Relaxed structures: Ge0.9375Sn0.0625/Hg0.125Mg0.875S0.75Se0.25 on In0.3125Ga0.6875As(110)

Each layer is strained to the substrate's lattice, and an alloy is one quasirandom cell.

Bulk Hg0.125Mg0.875S0.75Se0.25, strained in its (110) plane (2 Hg, 14 Mg, 12 S and 4 Se atoms), relaxed in r2SCAN+rVV10:
32
Lattice="8.184 0 0 0 11.574 0 0 0 8.0827" pbc="T T T"
S 2.027 4.414 0.919
Mg 4.099 5.7 0.943
S 6.147 4.352 0.991
Mg 8.165 5.776 0.995
S 2.04 10.145 0.992
S 6.147 10.142 0.99
Mg 0.004 11.526 0.983
Mg 4.09 11.527 0.986
S 8.135 1.469 2.914
Mg 6.137 2.886 2.947
Mg 1.99 8.671 2.944
Mg 6.194 8.669 2.946
S 4.165 1.414 2.981
Hg 2.072 2.926 3.018
S 0.005 7.219 3.002
Se 4.086 7.205 3
Mg 4.091 0.13 5.067
Hg 8.169 0.081 5.07
Se 6.154 4.326 5.065
S 2.033 4.385 5.144
Mg 0.047 5.844 5.072
Mg 4.045 5.787 5.132
Se 2.119 10.087 5.063
Se 6.049 10.074 5.067
S 4.079 1.476 7.118
Mg 2.046 2.887 7.099
S 0.002 7.243 7.103
S 4.091 7.229 7.114
S 0.013 1.524 7.191
Mg 6.137 2.841 7.152
Mg 2.048 8.616 7.158
Mg 6.137 8.614 7.157

A superlattice of the two layers (60 Ge, 4 Hg, 28 Mg, 24 S, 8 Se and 4 Sn atoms), relaxed in r2SCAN:
128
Lattice="8.184 0 0 0 11.574 0 0 0 32.2332" pbc="T T T"
Ge 2.047 4.477 0.915
Ge 6.149 10.271 0.888
Ge 6.135 4.486 0.963
Ge 2.035 10.259 0.957
Ge 4.087 0.073 1.128
Ge 0.015 5.87 1.091
Ge 4.075 5.863 1.149
Ge 0.003 0.094 1.175
Ge 4.074 1.764 2.949
Ge 0.018 7.507 2.935
Ge 6.137 8.882 2.918
Ge 0.019 1.768 3.013
Ge 2.055 3.188 2.988
Ge 6.129 3.158 3.027
Ge 4.076 7.511 2.991
Ge 2.049 8.967 3.048
Ge 8.181 5.957 4.868
Ge 0.088 0.33 5.015
Ge 4.01 0.368 4.968
Ge 2.063 4.588 5.01
Ge 6.119 4.583 5.025
Ge 4.093 6.048 5
Ge 2.071 10.438 5.035
Sn 6.121 10.422 5.011
Ge 0.017 1.743 7.029
Ge 4.078 1.747 7.017
Ge 2.045 3.176 7.049
Ge 6.141 3.156 7.045
Sn 0.013 7.485 6.989
Ge 4.072 7.492 7.026
Ge 2.131 9.02 7.044
Ge 6.045 8.938 7.127
Ge 0.002 0.259 9.015
Ge 4.092 0.279 9.024
Ge 4.074 6.026 9.011
Ge 2.06 4.593 9.054
Ge 6.123 4.59 9.063
Ge 0.014 5.952 9.085
Ge 2.063 10.423 9.062
Ge 6.123 10.412 9.071
Ge 0.019 1.742 10.996
Ge 4.077 1.738 10.999
Ge 2.065 3.153 11.031
Ge 0.016 7.473 11.005
Ge 4.082 7.483 10.992
Ge 2.051 8.934 11.05
Ge 6.141 8.859 10.987
Ge 6.122 3.13 11.054
Ge 0.094 0.354 13.013
Ge 4.009 0.372 13.013
Ge 2.062 4.627 13.024
Ge 6.123 4.621 13.032
Ge 8.183 6.001 12.966
Ge 4.094 6.083 13.019
Ge 2.065 10.449 13.033
Sn 6.132 10.444 13.067
Ge 2.047 3.017 14.927
Ge 6.14 2.975 14.9
Ge 2.109 8.851 14.929
Ge 0.025 1.606 15.114
Ge 4.071 1.601 15.134
Ge 4.058 7.362 15.135
Ge 6.062 8.769 15.061
Sn 0.025 7.293 15.227
S 6.123 4.113 17.035
S 2.058 4.192 17.008
Mg 4.104 5.553 17.015
S 2.059 10.004 17.047
S 6.128 9.981 17.125
Mg 0.001 11.409 17.056
Mg 4.094 11.429 17.115
Mg 8.171 5.484 17.283
Mg 6.122 2.613 19.017
Mg 1.991 8.404 18.957
Mg 6.194 8.382 19.022
S 8.125 1.231 19.056
Hg 2.075 2.652 19.095
Se 4.082 6.957 19.128
S 4.166 1.175 19.171
S 0.012 6.977 19.218
Se 6.156 4.084 21.115
Se 2.113 9.818 21.094
Se 6.046 9.807 21.131
S 2.037 4.137 21.222
Mg 4.048 5.532 21.235
Mg 0.052 5.583 21.231
Mg 4.085 11.419 21.203
Hg 8.163 11.385 21.201
S 4.081 1.221 23.22
Mg 2.052 2.626 23.156
Mg 6.13 2.595 23.197
S 0.004 6.993 23.23
S 4.09 6.976 23.209
Mg 6.135 8.349 23.215
Mg 2.051 8.366 23.204
S 0.009 1.285 23.292
S 2.039 4.169 25.045
S 6.143 4.096 25.128
Mg 4.107 5.46 25.125
S 2.042 9.899 25.119
S 6.149 9.89 25.119
Mg 8.169 5.501 25.178
Mg 0.005 11.284 25.163
Mg 4.093 11.278 25.173
Mg 6.196 8.388 27.044
S 8.128 1.211 27.101
Mg 6.133 2.618 27.073
Hg 2.063 2.669 27.122
Mg 1.987 8.41 27.05
S 4.161 1.164 27.155
S 0.009 6.963 27.158
Se 4.082 6.954 27.185
Se 6.152 4.091 29.15
Se 2.114 9.849 29.142
Se 6.043 9.825 29.122
S 2.036 4.149 29.232
Mg 0.047 5.579 29.203
Mg 4.091 11.438 29.225
Mg 4.05 5.53 29.316
Hg 8.158 11.392 29.288
Mg 2.057 2.73 31.22
S 0.005 7.048 31.221
S 4.081 1.287 31.26
Mg 6.12 2.706 31.289
S 4.087 7.049 31.298
Mg 2.041 8.472 31.286
Mg 6.142 8.453 31.254
S 0.005 1.354 31.375
